Relaxed structures from a DFT study of Cu2Al3 (P-3m1)

They can include metastable forms and reference structures, such as a clean host or a free molecule. Learned potentials proposed many of the starting structures, and made any amorphous part.

A crystal (3 Al and 2 Cu atoms), relaxed in rev-vdW-DF2:
5
Lattice="4.1238 0 0 -2.0619 3.5713 0 0 0 5.0394" pbc="T T T"
Al 0 0 0
Cu 2.062 1.19 0.817
Al 0 2.381 1.766
Al 2.062 1.19 3.273
Cu 0 2.381 4.222
